Relaxed structures from a DFT study of these cases:
- Sb in place of one Si atom in the top plane of the Si-terminated tetragonal WSi2(112) surface
- Sb in place of one Si atom 0.5 Å below the Si-terminated tetragonal WSi2(112) surface
- Sb in place of one Si atom 2.5 Å below the Si-terminated tetragonal WSi2(112) surface
- Sb in place of one Si atom 4.4 Å below the Si-terminated tetragonal WSi2(112) surface

They can include metastable forms, forms that only their symmetry keeps from distorting, and reference structures, such as a clean host or a free molecule. Many lattices were held, and may come from another functional. Learned potentials proposed many of the starting structures, and made any amorphous part.

A slab (1 Sb, 47 Si and 20 W atoms), relaxed in rev-vdW-DF2 with the first 20 atoms held:
68
Lattice="9.1245 0 0 -4.5622 9.0855 0 0 0 24" pbc="T T F"
Si 2.281 3.577 5.5
Si 6.843 3.577 5.5
Si -2.281 8.12 5.5
Si 2.281 8.12 5.5
Si 0 2.423 6.17
Si 4.562 2.423 6.17
Si 0 6.966 6.17
Si 4.562 6.966 6.17
W 2.281 1.302 6.821
W 6.843 1.302 6.821
W -2.281 5.844 6.821
W 2.281 5.844 6.821
Si 0 0.18 7.473
Si 4.562 0.18 7.473
Si 0 4.723 7.473
Si 4.562 4.723 7.473
Si 2.281 3.569 8.143
Si 6.843 3.569 8.143
Si -2.281 8.111 8.143
Si 2.281 8.111 8.143
W -0.001 2.439 8.812
W 4.563 2.439 8.812
W 0.001 6.981 8.812
W 4.561 6.98 8.813
Si 2.28 1.303 9.418
Si 6.843 1.304 9.418
Si -2.281 5.843 9.42
Si 2.28 5.845 9.421
Si 0.003 0.158 10.111
Si 4.563 0.158 10.11
Si -0.001 4.698 10.109
Si 4.566 4.697 10.108
W 2.281 3.574 10.759
W 6.843 3.573 10.77
W -2.283 8.111 10.753
W 2.283 8.114 10.762
Si 4.568 2.45 11.463
Si -0.005 2.451 11.465
Si 0.005 6.988 11.462
Si 4.561 6.987 11.462
Si 2.283 1.297 12.095
Si 6.845 1.301 12.101
Si -2.278 5.836 12.094
Si 2.282 5.838 12.107
W 0.01 0.162 12.729
W 4.557 0.161 12.723
W -0.001 4.7 12.744
W 4.565 4.696 12.747
Si 2.289 3.551 13.334
Si -2.277 8.098 13.341
Si 2.285 8.097 13.349
Si 6.836 3.56 13.408
Si 4.577 2.445 14.238
Si -0.025 2.45 14.236
Si -0.003 7.026 14.251
Si 4.558 7.023 14.258
W 6.846 1.252 14.643
W -2.274 5.847 14.648
W 2.287 1.271 14.668
W 2.287 5.811 14.673
Si 4.544 0.19 15.344
Si 4.554 4.755 15.347
Si -0.021 0.193 15.351
Si -0.032 4.756 15.351
Si 2.095 3.485 15.817
Si -2.41 8.032 15.857
Si 2.156 8.038 15.851
Sb 6.712 3.466 16.446

A slab (1 Sb, 47 Si and 20 W atoms), relaxed in rev-vdW-DF2 with the first 20 atoms held:
68
Lattice="9.1245 0 0 -4.5622 9.0855 0 0 0 24" pbc="T T F"
Si 2.281 3.577 5.5
Si 6.843 3.577 5.5
Si -2.281 8.12 5.5
Si 2.281 8.12 5.5
Si 0 2.423 6.17
Si 4.562 2.423 6.17
Si 0 6.966 6.17
Si 4.562 6.966 6.17
W 2.281 1.302 6.821
W 6.843 1.302 6.821
W -2.281 5.844 6.821
W 2.281 5.844 6.821
Si 0 0.18 7.473
Si 4.562 0.18 7.473
Si 0 4.723 7.473
Si 4.562 4.723 7.473
Si 2.281 3.569 8.143
Si 6.843 3.569 8.143
Si -2.281 8.111 8.143
Si 2.281 8.111 8.143
W 0 2.435 8.821
W 4.562 2.437 8.812
W 0 6.983 8.813
W 4.562 6.986 8.815
Si 2.281 1.3 9.419
Si 6.843 1.3 9.419
Si -2.282 5.844 9.417
Si 2.281 5.845 9.417
Si 0.001 0.157 10.125
Si 4.563 0.157 10.106
Si 0.001 4.698 10.105
Si 4.564 4.701 10.106
W 2.279 3.569 10.757
W 6.847 3.569 10.757
W -2.292 8.118 10.772
W 2.293 8.118 10.772
Si 0 6.99 11.447
Si 0 2.438 11.465
Si 4.563 2.445 11.454
Si 4.563 6.995 11.464
Si 2.297 1.293 12.101
Si 6.831 1.294 12.101
Si -2.28 5.84 12.09
Si 2.283 5.84 12.089
W 4.564 0.151 12.723
W 0.001 4.709 12.721
W 4.563 4.707 12.723
W 0.003 0.16 12.831
Si 2.279 3.551 13.342
Si 6.848 3.552 13.345
Si -2.306 8.096 13.381
Si 2.308 8.097 13.375
Si -0.002 2.471 14.215
Si 4.562 2.506 14.227
Si 0.001 6.992 14.164
Si 4.565 6.954 14.223
W -2.26 5.787 14.65
W 2.329 1.28 14.652
W 6.803 1.279 14.651
W 2.265 5.786 14.651
Si 4.563 0.26 15.335
Si -0.009 4.68 15.337
Si 4.554 4.733 15.357
Sb 0.004 0.151 15.862
Si 2.242 3.481 15.864
Si 6.748 3.484 15.869
Si -1.939 7.939 15.887
Si 1.944 7.946 15.87

A slab (1 Sb, 47 Si and 20 W atoms), relaxed in rev-vdW-DF2 with the first 20 atoms held:
68
Lattice="9.1245 0 0 -4.5622 9.0855 0 0 0 24" pbc="T T F"
Si 2.281 3.577 5.5
Si 6.843 3.577 5.5
Si -2.281 8.12 5.5
Si 2.281 8.12 5.5
Si 0 2.423 6.17
Si 4.562 2.423 6.17
Si 0 6.966 6.17
Si 4.562 6.966 6.17
W 2.281 1.302 6.821
W 6.843 1.302 6.821
W -2.281 5.844 6.821
W 2.281 5.844 6.821
Si 0 0.18 7.473
Si 4.562 0.18 7.473
Si 0 4.723 7.473
Si 4.562 4.723 7.473
Si 2.281 3.569 8.143
Si 6.843 3.569 8.143
Si -2.281 8.111 8.143
Si 2.281 8.111 8.143
W 0 2.436 8.812
W 4.562 2.434 8.814
W 0 6.981 8.815
W 4.561 6.984 8.809
Si 2.279 1.298 9.418
Si 6.844 1.298 9.417
Si -2.281 5.843 9.417
Si 2.279 5.843 9.417
Si 0.001 0.166 10.141
Si 4.565 0.153 10.115
Si 0 4.697 10.108
Si 4.563 4.698 10.107
W 2.291 3.571 10.757
W 6.833 3.569 10.753
W -2.277 8.107 10.766
W 2.275 8.108 10.768
Si 4.562 6.978 11.432
Si 4.563 2.434 11.458
Si 0.002 2.45 11.459
Si 0.001 6.991 11.468
Si 2.281 1.298 12.103
Si 6.844 1.294 12.09
Si -2.28 5.834 12.095
Si 2.273 5.84 12.093
W 0.001 0.168 12.711
W -0.002 4.706 12.727
W 4.56 4.712 12.727
W 4.56 0.161 12.751
Si 2.281 3.546 13.342
Si 6.853 3.539 13.337
Si -2.277 8.116 13.335
Si 2.297 8.117 13.366
Si 4.531 6.957 14.117
Si -0.014 2.397 14.191
Si 4.547 2.447 14.26
Si -0.013 6.988 14.278
W 2.301 1.264 14.676
W 6.832 1.267 14.654
W -2.291 5.787 14.663
W 2.277 5.793 14.655
Si -0.048 4.697 15.333
Si 4.509 4.729 15.339
Si 4.543 0.15 15.383
Si -2.641 8.009 15.734
Si 2.052 3.476 15.838
Si 6.598 3.476 15.832
Si 2.232 8.016 15.829
Sb -0.102 0.558 16.553

A slab (1 Sb, 47 Si and 20 W atoms), relaxed in rev-vdW-DF2 with the first 20 atoms held:
68
Lattice="9.1245 0 0 -4.5622 9.0855 0 0 0 24" pbc="T T F"
Si 2.281 3.577 5.5
Si 6.843 3.577 5.5
Si -2.281 8.12 5.5
Si 2.281 8.12 5.5
Si 0 2.423 6.17
Si 4.562 2.423 6.17
Si 0 6.966 6.17
Si 4.562 6.966 6.17
W 2.281 1.302 6.821
W 6.843 1.302 6.821
W -2.281 5.844 6.821
W 2.281 5.844 6.821
Si 0 0.18 7.473
Si 4.562 0.18 7.473
Si 0 4.723 7.473
Si 4.562 4.723 7.473
Si 2.281 3.569 8.143
Si 6.843 3.569 8.143
Si -2.281 8.111 8.143
Si 2.281 8.111 8.143
W 0.002 2.437 8.819
W 4.561 2.437 8.817
W 0.001 6.984 8.814
W 4.561 6.984 8.815
Si 2.281 1.304 9.423
Si 6.843 1.298 9.413
Si -2.281 5.847 9.415
Si 2.281 5.84 9.417
Si 0.007 0.157 10.112
Si 4.559 0.156 10.111
Si 0.004 4.703 10.11
Si 4.562 4.702 10.108
W 6.843 3.574 10.726
W 2.282 3.568 10.765
W -2.282 8.118 10.768
W 2.282 8.107 10.763
Si 0.01 2.448 11.47
Si 4.556 2.445 11.465
Si 0.01 6.994 11.469
Si 4.556 6.998 11.471
Si 6.846 1.207 12.069
Si 2.284 1.291 12.116
Si 2.285 5.844 12.102
Si -2.28 5.893 12.084
W 4.565 0.154 12.748
W 0.043 4.729 12.727
W 4.525 4.723 12.728
W 0.004 0.158 12.753
Si 2.277 3.543 13.364
Si -2.279 8.102 13.386
Si 2.282 8.074 13.386
Sb 6.854 3.517 13.465
Si 0.007 7.004 14.269
Si 4.556 7.01 14.262
Si 0.046 2.408 14.415
Si 4.508 2.411 14.356
W 6.84 1.18 14.734
W 2.291 1.253 14.695
W 2.292 5.786 14.686
W -2.278 5.877 14.707
Si -0.012 0.125 15.395
Si 4.542 0.124 15.384
Si -0.042 4.728 15.388
Si 4.564 4.742 15.37
Si 2.138 3.482 15.901
Si -2.368 8.044 15.942
Si 2.181 7.979 15.93
Si 6.497 3.402 16.242

A slab (1 Sb, 47 Si and 20 W atoms), relaxed in rev-vdW-DF2 with the first 20 atoms held:
68
Lattice="9.1245 0 0 -4.5622 9.0855 0 0 0 24" pbc="T T F"
Si 2.281 3.577 5.5
Si 6.843 3.577 5.5
Si -2.281 8.12 5.5
Si 2.281 8.12 5.5
Si 0 2.423 6.17
Si 4.562 2.423 6.17
Si 0 6.966 6.17
Si 4.562 6.966 6.17
W 2.281 1.302 6.821
W 6.843 1.302 6.821
W -2.281 5.844 6.821
W 2.281 5.844 6.821
Si 0 0.18 7.473
Si 4.562 0.18 7.473
Si 0 4.723 7.473
Si 4.562 4.723 7.473
Si 2.281 3.569 8.143
Si 6.843 3.569 8.143
Si -2.281 8.111 8.143
Si 2.281 8.111 8.143
W 0.002 2.437 8.817
W 4.561 2.437 8.817
W 0.001 6.984 8.813
W 4.561 6.984 8.813
Si 2.281 1.304 9.423
Si 6.843 1.298 9.413
Si -2.281 5.848 9.415
Si 2.281 5.84 9.418
Si 0.008 0.157 10.112
Si 4.559 0.157 10.112
Si 0.005 4.703 10.109
Si 4.563 4.703 10.109
W 6.845 3.575 10.724
W 2.283 3.568 10.765
W -2.28 8.118 10.768
W 2.283 8.106 10.763
Si 0.011 2.446 11.467
Si 4.555 2.446 11.468
Si 0.01 6.997 11.471
Si 4.556 6.997 11.47
Si 6.847 1.206 12.07
Si 2.285 1.291 12.117
Si 2.285 5.844 12.104
Si -2.278 5.894 12.083
W 4.566 0.155 12.75
W 0.044 4.726 12.728
W 4.526 4.727 12.728
W 0.004 0.155 12.75
Si 2.285 3.544 13.365
Si -2.278 8.103 13.386
Si 2.286 8.075 13.388
Sb 6.847 3.516 13.456
Si 0.009 7.005 14.269
Si 4.557 7.003 14.27
Si 0.054 2.41 14.391
Si 4.518 2.411 14.392
W 6.848 1.186 14.734
W 2.287 1.254 14.696
W 2.287 5.787 14.689
W -2.274 5.875 14.707
Si -0.003 0.123 15.389
Si 4.551 0.124 15.388
Si -0.019 4.716 15.377
Si 4.592 4.715 15.378
Si 2.279 3.485 15.908
Si -2.336 8.046 15.947
Si 2.216 7.987 15.934
Si 6.849 3.464 16.238

A slab (1 Sb, 47 Si and 20 W atoms), relaxed in rev-vdW-DF2 with the first 20 atoms held:
68
Lattice="9.1245 0 0 -4.5622 9.0855 0 0 0 24" pbc="T T F"
Si 2.281 3.577 5.5
Si 6.843 3.577 5.5
Si -2.281 8.12 5.5
Si 2.281 8.12 5.5
Si 0 2.423 6.17
Si 4.562 2.423 6.17
Si 0 6.966 6.17
Si 4.562 6.966 6.17
W 2.281 1.302 6.821
W 6.843 1.302 6.821
W -2.281 5.844 6.821
W 2.281 5.844 6.821
Si 0 0.18 7.473
Si 4.562 0.18 7.473
Si 0 4.723 7.473
Si 4.562 4.723 7.473
Si 2.281 3.569 8.143
Si 6.843 3.569 8.143
Si -2.281 8.111 8.143
Si 2.281 8.111 8.143
W -0.001 2.439 8.819
W 4.562 2.439 8.813
W 0 6.983 8.811
W 4.562 6.984 8.814
Si 2.278 1.304 9.419
Si 6.845 1.3 9.413
Si -2.28 5.843 9.415
Si 2.279 5.84 9.416
Si 0.003 0.159 10.111
Si 4.559 0.154 10.111
Si 0.002 4.701 10.114
Si 4.563 4.706 10.107
W 2.279 3.566 10.759
W 6.846 3.571 10.756
W -2.277 8.119 10.762
W 2.274 8.111 10.767
Si 4.571 2.447 11.428
Si -0.001 2.456 11.482
Si 0.008 6.984 11.458
Si 4.559 6.998 11.464
Si 6.848 1.232 12.074
Si 2.264 1.289 12.096
Si 2.289 5.84 12.096
Si -2.286 5.879 12.082
W 0.003 0.157 12.747
W 0.047 4.741 12.731
W 4.521 4.711 12.716
W 4.559 0.17 12.768
Si 2.249 3.543 13.351
Si -2.28 8.104 13.374
Si 2.288 8.061 13.378
Sb 6.863 3.538 13.598
Si 4.433 2.414 14.058
Si 0.014 6.983 14.233
Si 4.546 7.008 14.23
Si 0.032 2.405 14.446
W 6.811 1.126 14.715
W 2.285 1.254 14.691
W 2.319 5.758 14.685
W -2.277 5.933 14.681
Si -0.058 0.136 15.391
Si 4.507 0.126 15.405
Si -0.086 4.76 15.439
Si 4.638 4.765 15.416
Si 2.054 3.492 15.868
Si 2.061 7.922 15.91
Si -2.513 8.054 15.924
Si 5.316 2.493 16.337

A slab (1 Sb, 47 Si and 20 W atoms), relaxed in rev-vdW-DF2 with the first 20 atoms held:
68
Lattice="9.1245 0 0 -4.5622 9.0855 0 0 0 24" pbc="T T F"
Si 2.281 3.577 5.5
Si 6.843 3.577 5.5
Si -2.281 8.12 5.5
Si 2.281 8.12 5.5
Si 0 2.423 6.17
Si 4.562 2.423 6.17
Si 0 6.966 6.17
Si 4.562 6.966 6.17
W 2.281 1.302 6.821
W 6.843 1.302 6.821
W -2.281 5.844 6.821
W 2.281 5.844 6.821
Si 0 0.18 7.473
Si 4.562 0.18 7.473
Si 0 4.723 7.473
Si 4.562 4.723 7.473
Si 2.281 3.569 8.143
Si 6.843 3.569 8.143
Si -2.281 8.111 8.143
Si 2.281 8.111 8.143
W 0 2.436 8.822
W 4.563 2.443 8.789
W 0 6.972 8.811
W 4.562 6.985 8.823
Si 2.274 1.3 9.424
Si 6.851 1.301 9.424
Si -2.275 5.85 9.426
Si 2.274 5.85 9.426
Si 4.565 0.078 10.071
Si 0.002 0.152 10.118
Si 0.001 4.708 10.111
Si 4.563 4.756 10.095
W 2.242 3.594 10.768
W 6.883 3.595 10.768
W -2.28 8.115 10.78
W 2.281 8.115 10.78
Si 0.001 2.449 11.477
Sb 4.563 2.411 11.544
Si 0.001 6.968 11.486
Si 4.564 6.997 11.49
Si -2.274 5.84 12.125
Si 2.278 5.84 12.125
Si 2.192 1.251 12.155
Si 6.936 1.251 12.155
W 0.002 0.138 12.77
W 4.563 0.064 12.791
W 0.003 4.692 12.755
W 4.565 4.763 12.785
Si 2.28 3.559 13.401
Si 6.847 3.559 13.401
Si -2.27 8.073 13.397
Si 2.276 8.073 13.398
Si 0.001 2.467 14.296
Si -0.003 6.982 14.288
Si 4.558 7.016 14.295
Si 4.564 2.495 14.517
W 2.287 1.261 14.699
W 6.844 1.262 14.698
W -2.279 5.799 14.704
W 2.288 5.8 14.704
Si 4.544 0.142 15.402
Si -0.018 0.177 15.397
Si -0.002 4.714 15.376
Si 4.562 4.743 15.416
Si 2.187 3.477 15.943
Si 6.877 3.481 15.947
Si -2.409 8.017 15.926
Si 2.167 8.018 15.929
